Relaxed structures: I-42d AgAlTe2(101) on F-43m CdTe(110)

2 cells of AgAlTe2(101) on 3 of CdTe(110), with [010] along [001]; the film is strained by +3.0% and +1.8% in the plane and −2.5% along its normal. The learned potential PET-MAD placed the film on the substrate, for up to three pairs of terminations. DFT then relaxed up to 6 Å on each side of the interface, with the rest of the substrate held and the rest of the film rigid, and the same atoms of each slab alone.

The strained slab of I-42d AgAlTe2(101) alone (16 Ag, 16 Al and 32 Te atoms), relaxed in r2SCAN+rVV10:
64
Lattice="0 6.5269 0 -13.8457 0 0 0 0 34.56" pbc="T T F"
Te -3.249 0.622 6.965
Te -10.172 3.884 6.966
Ag -8.724 1.829 7.7
Ag -1.8 5.093 7.695
Ag -11.572 2.076 8.461
Ag -4.648 5.338 8.459
Te -0.403 3.142 8.786
Te -7.325 6.404 8.786
Al -2.545 1.588 9.248
Al -9.468 4.851 9.248
Te -4.621 3.092 10.015
Te -11.543 6.356 10.016
Al -6.765 1.66 10.665
Al -13.688 4.924 10.666
Te -1.837 0.025 11.278
Te -8.76 3.287 11.279
Ag -10.926 1.701 12.017
Ag -4.003 4.964 12.017
Te -6.088 0.172 12.731
Te -13.011 3.436 12.731
Ag -1.269 1.723 13.446
Ag -8.192 4.987 13.446
Te -10.403 0.015 14.195
Te -3.48 3.279 14.195
Al -5.507 1.68 14.805
Al -12.43 4.943 14.805
Te -7.632 3.118 15.465
Te -0.709 6.382 15.465
Al -9.74 1.673 16.136
Al -2.817 4.936 16.136
Te -4.826 0.031 16.749
Te -11.749 3.294 16.749
Ag -0.089 1.701 17.485
Ag -7.011 4.964 17.485
Te -9.096 0.172 18.2
Te -2.174 3.436 18.2
Ag -4.277 1.723 18.914
Ag -11.2 4.987 18.914
Te -13.411 0.015 19.663
Te -6.488 3.279 19.663
Al -8.515 1.68 20.273
Al -1.592 4.943 20.273
Te -10.64 3.118 20.933
Te -3.717 6.382 20.933
Al -12.748 1.673 21.604
Al -5.825 4.936 21.604
Te -7.834 0.031 22.217
Te -0.911 3.294 22.217
Ag -3.077 1.692 23.008
Ag -10 4.955 23.008
Te -12.098 0.183 23.657
Te -5.175 3.447 23.657
Ag -7.117 1.591 24.445
Ag -0.194 4.855 24.445
Te -9.39 3.159 25.078
Te -2.467 6.423 25.078
Al -11.542 1.663 25.77
Al -4.619 4.926 25.77
Al -2.012 2.093 26.337
Al -8.935 5.356 26.337
Te -13.53 3.173 26.638
Te -6.607 6.437 26.638
Te -3.903 3.23 27.595
Te -10.826 6.493 27.595

The interface (16 Ag, 16 Al, 30 Cd and 62 Te atoms), relaxed in r2SCAN+rVV10:
124
Lattice="0 6.5269 0 -13.8457 0 0 0 0 57.6" pbc="T T F"
Te -9.233 5.041 6.922
Te -4.618 5.041 6.922
Te -0.002 5.041 6.922
Cd -11.542 3.733 7.728
Cd -6.927 3.733 7.728
Cd -2.311 3.733 7.728
Cd -9.231 6.459 9.342
Cd -4.616 6.459 9.342
Cd -0.001 6.459 9.342
Te -11.541 1.579 9.47
Te -6.926 1.579 9.47
Te -2.31 1.579 9.47
Cd -11.538 3.264 11.732
Cd -6.923 3.264 11.732
Cd -2.308 3.264 11.732
Te -9.23 4.895 11.732
Te -4.615 4.895 11.732
Te 0 4.895 11.732
Cd -9.23 0 14.04
Cd -4.615 0 14.04
Cd 0 0 14.04
Te -11.538 1.632 14.04
Te -6.923 1.632 14.04
Te -2.308 1.632 14.04
Cd -11.538 3.264 16.348
Cd -6.923 3.264 16.348
Cd -2.308 3.264 16.348
Te -9.23 4.895 16.348
Te -4.615 4.895 16.348
Te 0 4.895 16.348
Cd -9.23 0 18.655
Cd -4.615 0 18.655
Cd 0 0 18.655
Te -11.538 1.632 18.655
Te -6.923 1.632 18.655
Te -2.308 1.632 18.655
Cd -11.538 3.264 20.963
Cd -6.923 3.264 20.963
Cd -2.308 3.264 20.963
Te -9.23 4.895 20.963
Te -4.615 4.895 20.963
Te 0 4.895 20.963
Cd -9.23 0 23.271
Cd -4.615 0 23.271
Cd 0 0 23.271
Te -11.538 1.632 23.271
Te -6.923 1.632 23.271
Te -2.308 1.632 23.271
Cd -11.464 3.43 25.432
Te -4.646 4.769 25.478
Te -0.048 4.848 25.502
Cd -2.373 3.135 25.646
Cd -6.903 3.115 25.734
Te -9.112 4.988 25.691
Cd -13.7 0.499 27.195
Cd -9.473 0.413 27.724
Cd -4.346 6.207 27.84
Te -2.285 1.555 27.914
Te -11.613 2.159 27.876
Te -6.708 1.359 28.087
Te -3.941 4.177 29.884
Al -5.939 2.491 30.411
Te -10.328 0.011 30.623
Te -0.896 0.375 31.144
Te -8.03 3.825 31.154
Al -12.497 5.766 31.735
Al -3.151 5.658 31.891
Al -9.839 2.174 32.021
Te -5.156 0.811 32.36
Te -12.142 3.417 32.641
Ag -7.196 5.569 33.199
Ag -0.787 2.161 33.285
Te -2.575 4.136 33.98
Te -9.323 0.695 34.127
Ag -11.572 5.455 34.492
Ag -4.59 2.284 34.659
Te -13.645 0.656 35.454
Te -6.722 3.92 35.454
Al -8.749 2.321 36.064
Al -1.826 5.584 36.064
Te -3.951 0.496 36.724
Te -10.874 3.759 36.724
Al -12.982 2.313 37.395
Al -6.059 5.577 37.395
Te -8.068 0.672 38.008
Te -1.145 3.935 38.008
Ag -3.33 2.341 38.745
Ag -10.253 5.605 38.745
Te -12.338 0.813 39.459
Te -5.415 4.077 39.459
Ag -7.519 2.364 40.174
Ag -0.596 5.627 40.174
Te -2.807 0.656 40.923
Te -9.73 3.92 40.923
Al -11.757 2.321 41.533
Al -4.834 5.584 41.533
Te -6.959 0.496 42.193
Te -0.036 3.759 42.193
Al -2.144 2.313 42.864
Al -9.067 5.577 42.864
Te -11.076 0.672 43.477
Te -4.153 3.935 43.477
Ag -6.338 2.341 44.213
Ag -13.261 5.605 44.213
Te -1.5 0.813 44.928
Te -8.423 4.077 44.928
Ag -10.527 2.364 45.642
Ag -3.604 5.627 45.642
Te -5.777 0.664 46.391
Te -12.699 3.928 46.391
Al -0.847 2.307 46.993
Al -7.77 5.57 46.993
Te -9.913 0.474 47.639
Te -2.99 3.737 47.639
Al -5.072 2.244 48.406
Al -11.994 5.508 48.406
Te -0.307 0.512 48.866
Te -7.23 3.776 48.866
Ag -9.911 2.741 49.181
Ag -2.988 6.005 49.181
Ag -12.765 2.511 49.89
Ag -5.842 5.775 49.89
Te -4.383 1.278 50.694
Te -11.306 4.542 50.694

The strained slab of I-42d AgAlTe2(101) alone (16 Ag, 16 Al and 32 Te atoms), relaxed in r2SCAN+rVV10:
64
Lattice="0 6.5269 0 -13.8457 0 0 0 0 34.56" pbc="T T F"
Te -10.665 0.603 6.964
Te -3.743 3.868 6.965
Te -1.033 0.541 7.93
Te -7.956 3.804 7.931
Al -5.632 2.723 8.223
Al -12.555 5.987 8.221
Al -9.938 2.287 8.795
Al -3.014 5.549 8.796
Te -5.157 0.532 9.487
Te -12.08 3.796 9.488
Ag -0.495 2.215 10.124
Ag -7.418 5.479 10.124
Te -9.365 0.815 10.91
Te -2.442 4.078 10.911
Ag -4.544 2.331 11.55
Ag -11.466 5.594 11.553
Te -13.638 0.652 12.356
Te -6.715 3.916 12.356
Al -8.742 2.316 12.966
Al -1.819 5.58 12.966
Te -3.944 0.491 13.626
Te -10.867 3.755 13.626
Al -12.974 2.309 14.297
Al -6.052 5.572 14.297
Te -8.061 0.667 14.91
Te -1.138 3.931 14.91
Ag -3.323 2.337 15.647
Ag -10.246 5.601 15.647
Te -12.331 0.809 16.361
Te -5.408 4.073 16.361
Ag -7.512 2.36 17.076
Ag -0.589 5.623 17.076
Te -2.8 0.652 17.825
Te -9.723 3.916 17.825
Al -11.75 2.316 18.434
Al -4.827 5.58 18.434
Te -6.952 0.491 19.095
Te -0.029 3.755 19.095
Al -2.137 2.309 19.765
Al -9.06 5.572 19.765
Te -11.069 0.667 20.379
Te -4.146 3.931 20.379
Ag -6.331 2.337 21.115
Ag -13.254 5.601 21.115
Te -1.493 0.809 21.83
Te -8.416 4.073 21.83
Ag -10.52 2.36 22.544
Ag -3.597 5.623 22.544
Te -5.769 0.66 23.292
Te -12.692 3.923 23.292
Al -0.84 2.303 23.895
Al -7.762 5.566 23.895
Te -9.906 0.469 24.541
Te -2.983 3.733 24.541
Al -5.064 2.24 25.308
Al -11.987 5.503 25.308
Te -0.3 0.508 25.768
Te -7.223 3.771 25.768
Ag -9.904 2.737 26.083
Ag -2.981 6 26.083
Ag -12.757 2.507 26.792
Ag -5.835 5.77 26.792
Te -4.376 1.274 27.596
Te -11.299 4.537 27.596
